Relaxed point defects in CdInSbTe (R3m)

Each is one defect in a periodic cell, named by the atoms that it adds and removes. Nearby atoms may have rearranged, and its site needn't be the most stable one. Unless it was free, the lattice is the bulk crystal's, which may come from another functional.

One Te vacancy (Cd12In12Sb12Te11), relaxed in r2SCAN+rVV10:
47
Lattice="-9.2091 2.6584 -7.5553 -2.3023 -9.3046 -7.5553 -11.5114 1.3292 7.5553" pbc="T T T"
Sb -11.413 -6.584 -12.66
In -11.589 -4.051 -11.449
Te -4.473 -8.045 -8.577
Te -16.062 -4.005 -8.566
Te -11.501 -3.973 -8.586
Te -9.197 0.158 -8.579
Te -7.035 -4.059 -8.515
Cd -4.688 -5.389 -7.592
Cd -7.011 -1.359 -7.589
Cd -11.49 -1.276 -7.59
Cd -13.736 -5.372 -7.505
Cd -16.15 -1.35 -7.52
Cd -18.051 -5.589 -7.406
Cd -9.354 -5.404 -7.346
Sb -4.67 -5.328 -4.792
Sb -6.951 -1.383 -4.79
Sb -11.506 -1.335 -4.798
Sb -13.819 2.663 -4.799
Sb -13.66 -5.451 -4.693
Sb -18.458 -5.358 -4.699
Sb -20.775 -1.348 -4.702
Sb -16.143 -1.344 -4.736
Sb -9.519 -5.497 -4.496
In -11.419 1.384 -4.076
In -13.812 -2.73 -3.964
In -16.18 1.367 -3.959
In -16.072 -6.618 -3.868
In -7.008 -6.621 -3.904
In -9.237 -2.761 -3.902
In -4.597 -2.653 -3.918
In -7.004 1.295 -3.902
In -18.447 -2.677 -3.838
In -11.735 -6.773 -2.931
Te -11.465 1.356 -1.159
Te -13.902 -2.663 -1.085
Te -4.629 -2.676 -1.052
Te -16.156 1.245 -1.081
Te -9.2 -2.612 -1.01
Te -6.898 1.329 -1.038
Cd -13.209 -7.615 -0.477
Cd -13.771 0.015 -0.05
Cd -4.563 -0.011 -0.038
Cd -11.565 -3.565 0.141
Cd -9.222 0.087 0.052
Sb -13.794 0.008 2.753
Sb -9.253 0.2 2.865
In -11.464 -1.311 3.686

One Te vacancy (Cd24In24Sb24Te23, charge +1, atomic moments summing to 0.4 μB), relaxed in r2SCAN+rVV10:
95
Lattice="4.6046 -13.2922 -7.5553 9.2091 -10.6338 7.5553 -11.5114 -11.963 0" pbc="T T T"
Cd -6.88 -25.249 -7.532
Sb -2.291 -25.262 -4.771
Sb -4.597 -21.267 -4.775
Sb -0.008 -21.306 -4.761
Sb 6.904 -17.281 -4.775
Sb 4.643 -13.277 -4.757
Sb 2.304 -9.307 -4.773
Sb -2.298 -17.277 -4.697
Sb 2.279 -17.274 -4.708
Sb -0.001 -13.31 -4.697
In -4.582 -26.593 -3.862
In 0.005 -26.591 -3.871
In -6.905 -22.579 -3.864
In -2.32 -22.614 -3.852
In 2.31 -22.608 -3.877
In -0.008 -18.672 -3.851
In -2.358 -14.593 -3.853
In 2.358 -14.592 -3.854
In -4.635 -18.622 -3.839
In 4.619 -18.618 -3.849
In 0.001 -10.609 -3.843
Te 4.58 -26.555 -1.071
Te 6.858 -22.6 -1.078
Te 11.558 -22.588 -1.062
Te -2.321 -6.701 -1.08
Te 0.022 -2.632 -1.065
Te 2.316 -30.564 -1.027
Te -0.01 -26.582 -1.028
Te -2.326 -22.611 -1.006
Te 2.289 -22.596 -1.031
Te -4.611 -18.613 -1.006
Te -0.008 -18.617 -1.018
Te 4.592 -18.581 -1.002
Te 9.208 -18.62 -1.029
Te -6.904 -14.623 -1.027
Te -2.308 -14.628 -1.02
Te 2.298 -14.634 -1.02
Te 6.911 -14.622 -1.019
Te -4.602 -10.651 -1.033
Te 0.027 -10.662 -0.995
Te 4.609 -10.634 -1.022
Te 2.294 -6.644 -1.033
Cd 0.013 -31.883 -0.004
Cd 4.602 -31.919 -0.007
Cd 2.282 -27.906 -0.01
Cd -0.014 -23.928 -0.006
Cd 4.571 -23.918 0.014
Cd -2.314 -19.954 0.002
Cd 2.302 -19.942 -0.002
Cd 6.893 -19.936 -0.02
Cd -9.196 -15.953 -0.006
Cd -4.615 -15.957 0.006
Cd -0.009 -15.96 0.002
Cd 9.208 -15.959 -0.012
Cd 4.615 -15.923 0.034
Cd -6.904 -11.974 0.001
Cd -2.299 -11.967 -0.002
Cd 2.337 -11.981 0.03
Cd 6.884 -11.978 0.036
Cd -4.608 -8.017 0.018
Cd 0.005 -7.995 -0.015
Cd 4.593 -7.978 -0.006
Cd -1.918 -4.233 0.139
Cd 6.495 -28.157 0.16
Cd 9.205 -23.46 0.153
Sb 2.301 -27.916 2.776
Sb 0.006 -23.92 2.778
Sb 4.573 -23.916 2.787
Sb -2.295 -19.939 2.784
Sb 2.306 -19.937 2.78
Sb 6.907 -19.95 2.769
Sb -4.61 -15.954 2.788
Sb -0.013 -15.964 2.785
Sb 9.217 -15.952 2.772
Sb 4.608 -15.846 2.836
Sb -2.303 -11.968 2.779
Sb 2.387 -12.017 2.834
Sb 6.844 -12.001 2.838
Sb -0.007 -7.974 2.772
Sb 4.607 -7.971 2.777
In -2.315 -25.242 3.622
In -4.601 -21.285 3.625
In 2.328 -17.26 3.613
In 6.883 -17.265 3.6
In 0.024 -13.285 3.613
In 2.304 -9.334 3.605
In -0.006 -29.242 3.675
In 2.284 -25.263 3.687
In 0.003 -21.264 3.674
In 4.602 -21.257 3.677
In -6.91 -17.284 3.679
In -2.313 -17.286 3.681
In 4.623 -13.277 4.106
Te 0.009 -21.278 6.525
Te 2.322 -17.325 6.483
